Relaxed structures from a DFT study of an O vacancy near the interface of amorphous SiO2 on amorphous InGaZnO4 (model 2)

They can include metastable forms and reference structures, such as a clean host or a free molecule. Learned potentials proposed many of the starting structures, and made any amorphous part.

A periodic cell (Ga20In20O149Si35Zn20, charge -2), relaxed in r2SCAN:
244
Lattice="11 0 0 0 11 0 0 0 26.7144" pbc="T T T"
In 8.399 5.873 0.134
In 0.022 9.035 0.073
Zn 9.031 1.139 0.23
O 7.005 1.491 0.152
O 3.49 9.059 0.161
O 7.229 4.012 0.539
Zn 10.702 3.532 0.632
O 6.69 7.013 0.76
O 6.839 9.61 0.958
O 9.78 10.531 0.989
Ga 2.574 10.53 1.13
O 9.736 7.757 1.25
Zn 2.671 7.556 1.281
Zn 6.078 0.393 1.424
O 3.963 6.224 1.71
O 9.524 2.385 1.768
Zn 2.346 2.545 1.757
O 1.458 9.177 1.841
O 4.261 0.015 1.853
O 1.013 4.045 2.027
O 9.073 5.312 2.103
O 1.639 0.841 2.172
In 8.522 9.189 2.278
Zn 10.7 6.539 2.394
Zn 10.571 0.723 2.459
In 7.883 3.414 2.572
In 5.722 6.649 2.62
O 3.603 3.312 2.918
O 1.498 6.813 2.944
O 6.581 1.832 3.198
In 2.857 5.213 3.219
O 7.495 7.598 3.463
Ga 4.555 10.198 3.511
O 8.951 10.796 3.529
O 6.742 5.014 3.644
Ga 1.656 8.553 3.674
O 3.561 8.68 3.731
In 0.079 3.593 3.845
O 6.369 10.142 3.786
Ga 8.498 5.939 3.868
Zn 4.809 2.315 4.013
Zn 1.933 0.798 4.305
O 0.163 1.599 4.254
Ga 7.377 0.617 4.445
O 9.123 4.032 4.401
O 10.088 6.694 4.439
O 4.447 6.204 4.464
O 3.882 0.565 4.554
O 0.946 9.977 4.664
O 1.597 4.601 5.098
Zn 6.907 8.62 5.131
Zn 10.1 0.034 5.164
Ga 5.744 5.079 5.348
Ga 3.748 7.643 5.524
O 8.655 1.333 5.634
O 4.598 3.56 5.58
O 1.842 7.731 5.571
O 5.058 8.95 6.005
O 8.384 9.521 6.032
Ga 2.809 3.554 6.148
In 0.287 6.276 6.146
O 6.678 6.704 6.124
O 6.209 0.926 6.261
O 2.353 1.746 6.26
In 9.064 3.248 6.427
O 7.034 4.184 6.451
Ga 1.149 9.439 6.505
In 4.346 0.011 6.595
O 0 10.92 6.979
O 4.047 6.584 7.122
O 9.555 5.304 7.17
Zn 7.91 0.386 7.279
Ga 7.738 5.772 7.331
O 2.742 9.797 7.337
Ga 0.904 1.462 7.402
Zn 6.17 2.639 7.363
O 10.908 3.002 7.459
Zn 5.602 7.72 7.545
O 10.944 8.261 7.467
Ga 9.133 8.789 7.501
O 2.885 3.988 7.926
O 8.088 2.266 8.121
O 1.173 6.053 8.213
Ga 3.052 5.813 8.439
O 8.226 7.434 8.379
O 4.463 0.548 8.695
O 8.541 10.141 8.699
Zn 0.167 4.435 8.766
Zn 3.443 2.353 8.899
O 1.663 1.346 9.077
O 5.494 2.955 9.146
O 7.168 5.279 9.08
O 5.475 8.684 9.136
Ga 0.81 7.74 9.249
In 3.573 9.671 9.29
O 2.719 7.626 9.692
Zn 10.205 10.493 9.718
Ga 8.615 2.733 9.787
Ga 8.766 6.141 9.795
Ga 5.702 4.57 9.981
O 4.027 5.452 10.04
O 0.856 9.532 10.004
In 7.271 8.93 10.127
O 9.906 1.43 10.206
O 9.494 4.374 10.195
O 10.418 7.018 10.207
Ga 0.701 1.976 10.475
O 1.062 3.825 10.644
In 5.242 1.253 10.795
O 3.589 2.549 10.871
O 7.457 2.18 11.151
O 7.959 7.117 11.165
O 3.725 10.595 11.244
Ga 3.68 6.985 11.289
O 9.144 9.627 11.296
O 6.436 10.496 11.379
Ga 2.81 4.025 11.53
O 6.042 4.7 11.788
In 8.297 0.41 11.916
Zn 10.687 4.582 11.907
In 1.734 10.158 11.879
O 0.726 0.986 11.998
O 5.324 7.615 11.983
In 9.826 7.819 12.179
O 2.839 8.392 12.437
O 2.949 5.671 12.457
Zn 6.871 3.247 12.766
O 0.016 6.196 12.825
In 6.815 6.338 12.788
In 4.816 9.487 12.755
O 5.596 1.868 13.098
O 2.237 3.313 13.158
Zn 1.541 7.229 13.241
O 0.298 9.018 13.386
O 10.344 3.384 13.616
O 7.939 4.494 13.808
O 8.504 7.2 13.758
O 8.439 0.559 13.91
In 0.92 1.861 13.873
O 1.94 10.919 14.039
O 5.4 10.557 14.361
Si 5.331 1.145 14.525
In 2.292 4.793 14.503
Si 0.812 9.943 14.642
Si 9.229 3.978 14.666
O 6.388 7.759 14.945
O 10.663 0.001 15.144
O 3.861 1.601 15.099
O 1.919 6.641 15.213
Si 8.012 7.808 15.167
Si 9.027 10.791 15.172
O 8.751 9.223 15.266
O 3.902 8.393 15.461
O 1.581 2.93 15.622
O 6.315 1.743 15.697
O 8.728 2.825 15.684
O 9.912 5.059 15.721
O 1.32 9.052 15.88
Si 3.074 2.528 16.112
O 3.818 4.024 16.136
Si 2.482 7.929 16.058
Si 5.334 7.98 16.329
O 8.458 0.406 16.547
Si 7.727 1.837 16.466
O 4.914 6.3 16.451
O 8.401 6.986 16.506
Si 9.344 5.798 17.061
Si 4.637 4.964 17.244
O 2.978 1.897 17.57
O 2.612 7.665 17.642
O 5.971 4.255 17.76
O 7.587 2.32 18.004
O 8.501 4.805 18.009
O 10.476 6.401 18.067
O 0.634 0.823 18.401
Si 7.331 3.826 18.51
O 3.676 5.028 18.544
Si 1.905 1.811 18.757
O 1.316 3.248 19.19
Si 2.57 8.027 19.206
O 9.815 9.817 19.279
O 2.973 9.559 19.51
Si 10.784 0.097 19.587
Si 10.816 6.663 19.642
O 1.092 7.646 19.727
O 2.812 1.185 19.944
O 7.257 3.865 20.121
Si 3.788 5.538 20.083
O 3.599 7.133 20.059
O 9.853 1.192 20.356
O 0.102 5.239 20.39
O 9.658 7.486 20.446
Si 2.52 10.716 20.548
Si 1.211 4.065 20.591
Si 9.239 9.04 20.63
O 0.92 10.603 20.649
O 5.215 5.307 20.743
O 2.633 4.773 20.913
O 7.654 9.102 21.005
Si 6.435 4.479 21.377
O 0.927 2.963 21.75
Si 9.346 0.653 21.812
O 9.787 10.044 21.843
O 7.725 0.599 21.918
O 3.18 10.646 21.988
O 5.805 3.275 22.248
O 7.324 5.465 22.27
Si 7.204 10.07 22.262
O 5.613 9.92 22.354
O 10.018 1.588 22.935
Si 4.371 10.668 23.06
Si 0.448 2.336 23.168
O 9.63 5.088 23.405
O 8.725 7.473 23.36
O 4.888 1.137 23.464
Si 8.236 5.926 23.535
Si 5.301 2.679 23.646
O 7.841 9.815 23.735
O 1.369 1.275 24.002
O 3.944 3.415 24.193
O 0.462 3.545 24.213
O 0.96 6.053 24.292
Si 8.845 8.715 24.405
O 3.808 9.925 24.361
Si 10.776 4.96 24.518
O 6.476 2.892 24.75
O 3.263 7.36 24.824
O 10.31 9.161 24.832
O 7.563 5.684 24.95
Si 2.081 6.406 25.41
Si 3.995 8.703 25.398
O 5.591 8.463 25.481
Si 1.21 1.294 25.647
Si 3.465 3.55 25.736
O 8.136 8.27 25.813
O 2.758 4.987 25.932
O 10.227 4.95 26.057
O 10.783 1.856 26.167
O 2.38 2.389 26.234
O 1.557 10.843 26.262
Si 6.388 2.944 26.381
O 1.324 7.183 26.601
Si 6.729 8.388 26.605
O 4.772 3.197 26.662

A periodic cell (Ga20In20O149Si35Zn20), relaxed in r2SCAN:
244
Lattice="11 0 0 0 11 0 0 0 26.7144" pbc="T T T"
In 8.431 5.823 0.116
In 0.001 9.052 0.065
O 3.517 9.096 0.109
Zn 9.031 1.173 0.22
O 6.986 1.488 0.151
Zn 10.735 3.525 0.615
O 7.234 3.995 0.558
O 6.725 6.95 0.74
O 6.8 9.521 0.913
Zn 5.906 0.215 0.996
O 9.746 10.56 0.991
Ga 2.546 10.551 1.085
Zn 2.688 7.601 1.231
O 9.73 7.81 1.282
Zn 2.348 2.567 1.744
O 3.972 6.271 1.687
O 4.233 0.057 1.789
O 9.538 2.417 1.771
O 1.449 9.2 1.798
O 1.015 4.09 2.028
O 9.09 5.338 2.104
O 1.625 0.862 2.154
In 8.489 9.241 2.267
Zn 10.557 0.743 2.45
Zn 10.715 6.57 2.356
In 7.903 3.449 2.587
In 5.742 6.668 2.588
O 1.498 6.857 2.932
O 3.535 3.348 2.975
In 2.847 5.269 3.182
O 6.607 2.01 3.355
O 7.48 7.653 3.466
Ga 4.569 10.272 3.459
O 8.937 10.825 3.545
Ga 1.619 8.612 3.624
O 6.764 5.085 3.661
O 3.524 8.77 3.693
In 0.07 3.622 3.819
Ga 8.502 5.993 3.846
O 6.369 10.198 3.762
Zn 4.827 2.413 4.019
O 0.156 1.642 4.242
Zn 1.917 0.83 4.255
Ga 7.358 0.68 4.435
O 9.144 4.072 4.4
O 4.463 6.279 4.408
O 10.082 6.747 4.415
O 3.867 0.643 4.473
O 0.914 10.021 4.617
O 1.554 4.658 5.076
Zn 6.889 8.693 5.129
Zn 10.08 0.095 5.155
Ga 5.741 5.175 5.354
Ga 3.712 7.739 5.423
O 1.78 7.79 5.546
O 4.578 3.66 5.603
O 8.625 1.344 5.661
O 5.015 9.033 5.943
Ga 2.77 3.603 6.105
In 0.234 6.354 6.131
O 8.318 9.55 6.127
O 6.166 0.988 6.233
O 2.368 1.787 6.246
O 6.674 6.776 6.185
In 9.011 3.262 6.41
O 7.034 4.265 6.436
In 4.294 0.105 6.501
Ga 1.088 9.467 6.469
O 10.976 10.948 6.928
O 3.962 6.676 6.981
O 9.561 5.322 7.09
Zn 7.839 0.402 7.306
Zn 6.124 2.717 7.277
O 10.9 2.999 7.331
O 2.687 9.915 7.253
Ga 0.898 1.458 7.381
Ga 7.768 5.829 7.367
Zn 5.521 7.771 7.485
O 10.87 8.305 7.486
Ga 9.058 8.861 7.623
O 2.768 4.093 7.873
O 8 2.304 8.122
O 1.081 6.112 8.214
Ga 2.983 5.921 8.306
O 8.311 7.406 8.504
O 4.424 0.666 8.588
Zn 0.155 4.404 8.619
O 8.345 10.146 8.798
Zn 3.321 2.523 8.916
O 5.379 3.087 9.033
O 5.44 8.822 9.002
O 1.678 1.402 9.053
O 7.185 5.271 9.083
In 3.542 9.776 9.159
Ga 0.651 7.774 9.275
O 2.575 7.823 9.547
O 4.235 5.817 9.686
Ga 8.586 2.717 9.796
Ga 5.657 4.675 9.934
Ga 8.669 6.131 9.937
O 9.945 1.511 10.032
O 9.487 4.386 10.1
O 0.404 9.486 10.075
Zn 9.794 10.575 10.051
In 7.031 8.873 10.318
In 5.279 1.371 10.44
Ga 0.665 1.997 10.451
O 1.095 3.838 10.493
O 10.456 6.883 10.478
O 3.679 2.663 10.936
Ga 3.687 7.114 11.003
O 7.375 2.133 11.112
O 3.428 10.656 11.051
O 6.089 10.619 11.3
Zn 10.9 5.061 11.448
O 7.902 7.049 11.36
O 8.715 9.683 11.54
Ga 2.716 3.994 11.655
O 5.959 4.774 11.747
O 5.304 7.883 11.674
In 1.516 10.079 11.741
O 0.697 1.001 11.969
O 2.857 5.776 11.985
O 2.741 8.373 12.318
In 7.667 0.382 12.413
In 9.664 7.865 12.408
In 4.482 9.637 12.592
Zn 6.855 3.379 12.69
In 6.486 6.439 12.975
O 0.027 6.042 13.08
O 1.866 3.527 13.176
Zn 1.782 6.953 13.176
O 0.228 9.018 13.334
O 6.195 1.751 13.457
O 8.076 4.488 13.718
In 1.059 1.717 13.881
O 2.074 10.768 13.868
O 8.374 7.433 13.997
O 8.622 0.244 14.142
O 10.33 3.071 14.103
O 5.327 10.456 14.216
In 0.845 4.663 14.626
Si 0.956 9.827 14.564
Si 5.438 0.986 14.685
Si 9.05 3.79 14.785
O 3.96 1.648 14.954
O 1.977 6.36 15.173
O 3.986 8.007 15.167
O 10.96 10.957 15.229
Si 5.43 7.234 15.283
Si 9.339 10.714 15.441
Si 8.173 7.919 15.521
O 1.668 2.891 15.623
O 6.599 8.289 15.715
O 1.529 8.871 15.709
O 8.169 2.903 15.79
O 9.931 4.857 15.827
O 9.178 9.147 15.79
Si 2.58 7.663 15.941
Si 3.213 2.594 16.032
O 6.277 1.123 16.085
O 4.111 3.93 16.151
O 5.251 6.197 16.515
O 8.449 6.787 16.65
O 8.839 0.53 16.731
Si 7.68 1.651 16.689
Si 9.412 5.636 17.209
Si 4.829 4.844 17.266
O 3.083 1.859 17.456
O 2.837 7.598 17.524
O 6.141 4.206 17.907
O 10.605 6.283 18.082
O 7.578 2.138 18.225
O 8.689 4.579 18.164
O 0.737 0.812 18.326
O 3.794 5.026 18.487
Si 2.029 1.785 18.661
Si 7.448 3.678 18.675
O 1.454 3.22 19.147
Si 2.722 7.992 19.092
O 9.907 9.8 19.234
O 3.111 9.529 19.383
Si 10.896 0.077 19.514
Si 10.973 6.629 19.642
O 1.234 7.623 19.584
O 2.934 1.142 19.843
Si 3.918 5.522 20.028
O 3.722 7.117 19.994
O 9.986 1.175 20.305
O 7.394 3.765 20.276
O 0.275 5.224 20.409
O 9.826 7.475 20.435
Si 2.639 10.672 20.439
O 1.042 10.54 20.541
Si 1.37 4.025 20.559
Si 9.37 9.026 20.601
O 5.359 5.302 20.652
O 2.794 4.732 20.874
O 7.781 9.068 20.973
Si 6.488 4.466 21.419
O 1.078 2.937 21.729
Si 9.46 0.643 21.754
O 9.909 10.037 21.81
O 7.838 0.579 21.857
O 3.274 10.602 21.895
Si 7.303 10.059 22.203
O 5.765 3.315 22.282
O 7.328 5.49 22.309
O 5.709 9.933 22.288
O 10.111 1.593 22.879
Si 4.444 10.646 22.987
Si 0.537 2.333 23.129
O 4.915 1.12 23.443
O 9.629 5.025 23.41
O 8.812 7.442 23.371
Si 8.271 5.915 23.547
Si 5.279 2.669 23.655
O 7.9 9.796 23.695
O 1.425 1.275 24.006
O 3.912 3.372 24.219
O 0.524 3.539 24.187
O 0.945 6.058 24.289
O 3.88 9.891 24.288
Si 8.892 8.707 24.383
Si 10.796 4.93 24.498
O 6.446 2.899 24.77
O 3.241 7.353 24.813
O 10.34 9.185 24.833
O 7.584 5.684 24.961
Si 4.008 8.686 25.346
Si 2.061 6.407 25.407
O 5.595 8.376 25.446
Si 1.204 1.304 25.633
Si 3.446 3.552 25.752
O 8.169 8.253 25.79
O 2.74 4.99 25.945
O 10.256 4.924 26.049
O 10.775 1.864 26.152
O 1.533 10.847 26.246
O 2.362 2.394 26.277
Si 6.365 2.955 26.394
Si 6.747 8.297 26.547
O 1.313 7.188 26.606
O 4.753 3.209 26.696

A periodic cell (Ga20In20O149Si35Zn20, charge +1, net moment 1 μB), relaxed in r2SCAN:
244
Lattice="11 0 0 0 11 0 0 0 26.7144" pbc="T T T"
In 0.008 9.063 0.046
In 8.441 5.837 0.106
O 3.529 9.096 0.103
Zn 9.043 1.195 0.228
O 7.003 1.505 0.168
Zn 10.757 3.544 0.611
O 7.248 4.008 0.566
O 6.724 6.952 0.725
Zn 5.907 0.208 0.946
O 6.809 9.522 0.905
O 9.759 10.574 0.986
Ga 2.562 10.546 1.073
Zn 2.699 7.598 1.216
O 9.745 7.829 1.272
Zn 2.376 2.571 1.735
O 3.983 6.274 1.687
O 4.248 0.067 1.775
O 9.575 2.437 1.796
O 1.474 9.198 1.801
O 1.047 4.097 2.023
O 1.641 0.864 2.14
O 9.112 5.359 2.1
Zn 10.736 6.597 2.344
In 8.508 9.264 2.254
Zn 10.582 0.749 2.442
In 7.93 3.475 2.59
In 5.759 6.682 2.576
O 1.515 6.859 2.944
O 3.528 3.338 3.015
In 2.861 5.271 3.175
O 6.641 2.045 3.381
O 7.497 7.678 3.447
Ga 4.604 10.293 3.443
O 8.97 10.847 3.545
Ga 1.662 8.614 3.619
O 6.791 5.109 3.657
O 3.57 8.785 3.704
In 0.09 3.613 3.799
Ga 8.527 6.024 3.837
O 6.399 10.226 3.771
Zn 4.858 2.428 4.025
Zn 1.96 0.816 4.201
O 0.218 1.644 4.268
Ga 7.401 0.707 4.433
O 9.184 4.1 4.408
O 4.485 6.288 4.406
O 10.098 6.795 4.412
O 3.892 0.653 4.468
O 0.958 10.021 4.617
O 1.572 4.654 5.091
Zn 6.922 8.72 5.107
Zn 10.116 0.116 5.15
Ga 5.768 5.197 5.342
Ga 3.763 7.753 5.425
O 4.61 3.678 5.624
O 1.833 7.79 5.557
O 8.666 1.381 5.667
O 5.051 9.057 5.98
Ga 2.809 3.615 6.097
In 0.253 6.357 6.107
O 8.342 9.589 6.115
O 6.191 1.007 6.248
O 6.72 6.818 6.151
O 2.471 1.791 6.312
In 9.063 3.306 6.428
O 7.056 4.29 6.424
In 4.309 0.132 6.502
Ga 1.136 9.457 6.456
O 0.008 10.932 6.93
O 4.06 6.677 6.983
O 9.573 5.362 7.08
Zn 7.879 0.445 7.293
Zn 6.162 2.74 7.264
O 10.969 2.985 7.308
Ga 7.792 5.858 7.325
O 2.713 9.922 7.278
Ga 0.952 1.427 7.356
Zn 5.599 7.807 7.485
O 10.909 8.31 7.48
Ga 9.114 8.882 7.578
O 2.761 4.126 7.895
O 8.04 2.349 8.13
O 1.163 6.156 8.16
Ga 3.063 6.016 8.323
Zn 0.722 4.272 8.48
O 8.33 7.462 8.5
O 4.48 0.607 8.62
O 8.418 10.177 8.777
Zn 3.384 2.501 8.906
O 5.386 3.056 9.026
O 7.185 5.32 9.039
O 1.709 1.429 9.05
O 5.454 8.683 9.122
In 3.59 9.727 9.166
Ga 0.698 7.762 9.253
O 2.641 7.774 9.566
O 4.24 5.76 9.748
Ga 8.591 2.732 9.821
Ga 5.696 4.649 9.896
Ga 8.727 6.1 9.872
O 9.952 1.519 10.044
Zn 9.912 10.584 9.999
O 0.502 9.476 10.076
In 7.2 8.9 10.196
Ga 0.672 2.002 10.439
O 1.11 3.848 10.438
O 9.32 4.371 10.368
O 10.5 6.861 10.421
In 5.257 1.297 10.49
O 3.691 2.653 10.958
O 7.348 2.072 11.096
Ga 3.728 7.052 11.075
O 3.517 10.643 11.069
O 7.978 7.088 11.276
O 6.158 10.508 11.308
Zn 10.871 5.021 11.419
O 8.835 9.689 11.502
Ga 2.712 3.983 11.654
O 5.993 4.724 11.726
In 1.588 10.095 11.762
O 0.708 0.988 11.946
O 5.323 7.71 11.914
O 2.848 5.751 12.051
In 7.74 0.358 12.344
In 9.727 7.87 12.345
O 2.773 8.373 12.319
In 4.572 9.579 12.592
Zn 6.799 3.289 12.681
In 6.72 6.342 12.832
O 10.979 6.074 13.037
O 1.707 3.54 13.092
Zn 1.747 6.982 13.167
O 6.142 1.662 13.413
O 0.255 8.989 13.352
O 7.921 4.512 13.77
In 0.976 1.73 13.863
O 8.283 7.415 13.928
O 2.03 10.802 13.894
O 8.552 0.233 14.135
O 10.216 3.103 14.051
O 5.17 10.437 14.298
In 0.754 4.686 14.58
Si 0.926 9.847 14.581
Si 5.365 0.98 14.68
Si 8.959 3.797 14.791
O 3.93 1.747 14.918
O 1.856 6.393 15.177
O 3.906 7.973 15.247
O 10.896 10.967 15.212
Si 9.283 10.698 15.421
Si 5.331 7.285 15.505
Si 8.133 7.897 15.47
O 1.6 2.935 15.566
O 6.555 8.31 15.662
O 9.151 9.109 15.705
O 8.121 2.865 15.782
O 9.852 4.859 15.816
O 1.48 8.918 15.762
Si 3.143 2.652 16.001
Si 2.458 7.658 15.993
O 6.206 1.13 16.079
O 3.995 4.026 16.153
O 8.376 6.778 16.604
O 8.749 0.467 16.72
Si 7.618 1.62 16.689
O 5.265 6.21 16.675
Si 9.335 5.633 17.206
Si 4.75 4.815 17.337
O 3.008 1.899 17.411
O 2.758 7.559 17.56
O 6.038 4.088 17.912
O 8.57 4.587 18.13
O 10.517 6.281 18.085
O 7.562 2.105 18.225
O 0.689 0.823 18.324
Si 1.987 1.793 18.647
O 3.73 5.012 18.552
Si 7.38 3.639 18.679
Si 2.655 7.975 19.134
O 1.425 3.225 19.154
O 9.886 9.798 19.238
O 3.054 9.513 19.392
Si 10.86 0.087 19.524
O 1.166 7.601 19.605
Si 10.9 6.612 19.654
O 2.925 1.133 19.79
O 3.666 7.112 20.032
Si 3.86 5.518 20.094
O 9.943 1.178 20.314
O 7.343 3.756 20.272
O 0.205 5.201 20.402
O 9.758 7.468 20.433
Si 2.614 10.686 20.434
Si 1.314 4.015 20.573
Si 9.331 9.029 20.603
O 1.016 10.573 20.551
O 5.311 5.293 20.691
O 2.723 4.738 20.925
O 7.742 9.081 20.966
Si 6.462 4.459 21.436
O 1.03 2.911 21.724
Si 9.428 0.641 21.768
O 9.879 10.034 21.81
O 7.807 0.583 21.87
O 3.26 10.641 21.883
Si 7.271 10.061 22.209
O 5.758 3.298 22.295
O 7.324 5.481 22.301
O 5.679 9.931 22.289
O 10.085 1.577 22.9
Si 4.42 10.651 22.989
Si 0.511 2.319 23.139
O 9.633 5.033 23.401
O 8.804 7.444 23.357
O 4.905 1.111 23.474
Si 8.269 5.915 23.539
Si 5.277 2.661 23.674
O 7.878 9.79 23.695
O 1.414 1.269 24.011
O 3.914 3.376 24.23
O 0.514 3.535 24.186
O 0.955 6.053 24.284
O 3.843 9.877 24.272
Si 8.887 8.708 24.371
Si 10.798 4.933 24.492
O 6.447 2.899 24.782
O 3.256 7.335 24.82
O 10.335 9.193 24.818
O 7.587 5.681 24.954
Si 4.01 8.682 25.335
Si 2.065 6.401 25.407
O 5.603 8.399 25.431
Si 1.208 1.303 25.638
Si 3.451 3.554 25.763
O 8.177 8.246 25.784
O 10.26 4.932 26.044
O 2.732 4.984 25.961
O 10.786 1.874 26.166
O 1.53 10.841 26.246
O 2.375 2.384 26.283
Si 6.373 2.968 26.405
Si 6.752 8.301 26.534
O 1.316 7.193 26.601
O 4.759 3.218 26.711

A periodic cell (Ga20In20O149Si35Zn20, charge +2), relaxed in r2SCAN:
244
Lattice="11 0 0 0 11 0 0 0 26.7144" pbc="T T T"
O 4.773 3.221 0.013
In 0.015 9.058 0.029
In 8.449 5.845 0.109
O 3.539 9.077 0.13
Zn 9.056 1.201 0.248
O 7.02 1.511 0.195
Zn 10.778 3.552 0.619
O 7.268 4.013 0.583
O 6.726 6.948 0.727
Zn 5.913 0.203 0.943
O 6.82 9.52 0.906
O 9.773 10.568 0.977
Ga 2.575 10.525 1.09
Zn 2.706 7.576 1.23
O 9.761 7.822 1.266
Zn 2.411 2.557 1.732
O 3.998 6.256 1.698
O 4.262 0.064 1.792
O 9.617 2.44 1.833
O 1.488 9.183 1.827
O 1.086 4.087 2.024
O 9.142 5.364 2.111
O 1.657 0.854 2.153
In 8.527 9.26 2.243
Zn 10.764 6.605 2.342
Zn 10.617 0.732 2.438
In 7.962 3.485 2.602
In 5.778 6.671 2.581
O 3.537 3.306 3.049
O 1.536 6.841 2.971
In 2.886 5.25 3.184
O 6.679 2.05 3.4
O 7.523 7.677 3.441
Ga 4.639 10.292 3.458
O 9.024 10.845 3.531
Ga 1.705 8.599 3.638
O 6.83 5.107 3.667
O 3.616 8.777 3.722
In 0.123 3.585 3.787
Ga 8.563 6.037 3.842
O 6.438 10.23 3.78
Zn 4.893 2.414 4.04
Zn 2.009 0.803 4.196
O 0.278 1.636 4.323
Ga 7.468 0.701 4.406
O 9.238 4.109 4.428
O 4.517 6.271 4.41
O 10.124 6.807 4.448
O 3.931 0.64 4.505
O 1.004 10.011 4.645
O 1.604 4.629 5.125
Zn 6.953 8.712 5.102
Zn 10.168 0.093 5.154
Ga 5.802 5.18 5.344
Ga 3.82 7.737 5.436
O 4.652 3.665 5.638
O 1.896 7.777 5.572
O 8.714 1.376 5.658
O 5.103 9.043 6.009
Ga 2.86 3.601 6.125
In 0.321 6.327 6.105
O 6.757 6.809 6.143
O 8.416 9.579 6.055
O 6.237 0.992 6.3
O 2.541 1.777 6.385
In 9.127 3.304 6.428
O 7.103 4.264 6.422
Ga 1.214 9.448 6.469
In 4.357 0.126 6.55
O 4.132 6.643 6.992
O 0.05 10.91 6.973
O 9.624 5.37 7.138
Zn 7.938 0.449 7.269
Zn 6.217 2.72 7.288
Ga 7.825 5.837 7.287
O 2.775 9.905 7.317
Ga 0.994 1.419 7.365
O 0 2.968 7.37
Zn 5.638 7.798 7.513
O 0.001 8.3 7.497
Ga 9.213 8.871 7.49
O 2.829 4.086 7.937
O 8.146 2.342 8.139
O 1.258 6.141 8.168
Ga 3.153 5.978 8.342
Zn 0.814 4.254 8.507
O 8.389 7.504 8.454
O 4.51 0.596 8.71
O 8.582 10.208 8.704
Zn 3.439 2.416 8.922
O 5.457 3.005 9.047
O 7.252 5.337 9.021
O 1.667 1.397 9.097
Ga 0.846 7.761 9.245
O 5.527 8.654 9.18
In 3.645 9.721 9.22
O 2.767 7.746 9.592
Ga 8.861 6.113 9.748
Ga 8.635 2.771 9.821
Ga 5.763 4.609 9.848
O 4.322 5.741 9.774
Zn 10.207 10.53 9.754
In 7.371 8.934 10.065
O 0.794 9.511 10.053
O 9.883 1.44 10.325
O 9.389 4.394 10.347
O 10.613 6.872 10.375
Ga 0.678 1.981 10.505
O 1.125 3.816 10.489
In 5.272 1.275 10.694
O 3.671 2.644 10.936
O 7.391 2.132 11.108
Ga 3.812 7.019 11.114
O 8.105 7.113 11.16
O 3.712 10.637 11.165
O 9.131 9.623 11.322
O 6.436 10.475 11.325
Zn 10.933 5.046 11.402
Ga 2.744 3.974 11.68
O 6.016 4.645 11.683
In 8.26 0.409 11.943
In 1.759 10.116 11.868
O 0.85 0.991 12.014
O 2.832 5.758 12.04
O 5.379 7.56 12.112
In 9.826 7.849 12.279
O 2.909 8.392 12.369
In 6.925 6.215 12.6
In 4.859 9.541 12.583
Zn 6.755 3.202 12.723
O 0.016 6.105 13.017
O 5.66 1.743 13.161
O 1.812 3.573 13.185
Zn 1.799 7.037 13.165
O 0.292 8.955 13.361
O 7.886 4.492 13.719
O 8.243 7.322 13.849
O 8.311 0.305 13.944
In 1.06 1.771 13.927
O 10.238 3.175 13.994
O 1.947 10.801 14.059
O 5.007 10.496 14.348
Si 5.13 1.082 14.544
In 0.752 4.745 14.573
Si 0.764 9.876 14.632
Si 8.974 3.841 14.74
O 3.679 1.8 14.909
O 10.662 0.007 15.09
O 1.823 6.486 15.205
Si 9.041 10.75 15.235
Si 8.049 7.85 15.355
O 3.707 8.246 15.477
O 6.422 8.237 15.463
O 8.95 9.15 15.508
O 8.162 2.902 15.736
O 1.475 3.039 15.675
O 9.805 4.952 15.762
O 6.035 1.417 15.879
O 1.178 8.963 15.9
Si 5.067 7.647 15.95
Si 3.027 2.726 16.056
Si 2.214 7.757 16.117
O 3.92 4.087 16.187
O 8.442 0.429 16.557
Si 7.46 1.708 16.568
O 8.281 6.824 16.573
O 5.08 6.329 16.761
Si 9.278 5.682 17.175
Si 4.639 4.856 17.398
O 2.947 1.951 17.454
O 2.575 7.583 17.662
O 6.014 4.251 17.872
O 7.413 2.163 18.116
O 8.54 4.604 18.083
O 10.44 6.345 18.076
O 0.63 0.833 18.36
Si 7.322 3.688 18.632
O 3.648 5 18.629
Si 1.922 1.81 18.688
O 1.355 3.24 19.186
Si 2.535 7.983 19.255
O 9.843 9.805 19.257
O 2.962 9.514 19.48
Si 10.797 0.105 19.566
Si 10.784 6.611 19.68
O 1.062 7.589 19.738
O 2.875 1.145 19.813
O 3.601 7.113 20.076
O 7.268 3.785 20.221
Si 3.772 5.516 20.178
O 9.857 1.184 20.343
O 0.071 5.181 20.392
O 9.623 7.465 20.422
Si 2.547 10.722 20.501
Si 1.205 4.022 20.605
Si 9.248 9.039 20.611
O 0.949 10.625 20.614
O 5.218 5.268 20.773
O 2.595 4.776 20.98
O 7.66 9.111 20.963
Si 6.427 4.444 21.447
O 0.942 2.902 21.74
Si 9.362 0.64 21.805
O 9.807 10.028 21.823
O 7.743 0.591 21.914
O 3.207 10.695 21.941
Si 7.207 10.065 22.236
O 5.781 3.25 22.304
O 7.318 5.457 22.292
O 5.616 9.93 22.312
O 10.038 1.554 22.942
Si 4.378 10.662 23.037
Si 0.464 2.303 23.17
O 8.773 7.442 23.343
O 9.635 5.043 23.401
O 4.898 1.104 23.538
Si 8.258 5.907 23.536
Si 5.293 2.652 23.701
O 7.832 9.774 23.709
O 1.391 1.259 24.024
O 3.938 3.394 24.241
O 0.489 3.523 24.208
O 0.96 6.041 24.293
O 3.803 9.871 24.307
Si 8.867 8.7 24.366
Si 10.791 4.933 24.501
O 6.466 2.896 24.803
O 3.263 7.319 24.839
O 10.317 9.187 24.804
O 7.585 5.669 24.954
Si 2.067 6.388 25.42
O 5.604 8.405 25.435
Si 4.007 8.67 25.356
Si 1.217 1.292 25.655
Si 3.466 3.551 25.774
O 8.177 8.228 25.786
O 2.728 4.97 25.98
O 10.259 4.935 26.055
O 10.805 1.873 26.197
O 2.4 2.366 26.286
O 1.537 10.828 26.262
Si 6.39 2.972 26.426
Si 6.752 8.298 26.537
O 1.319 7.187 26.611
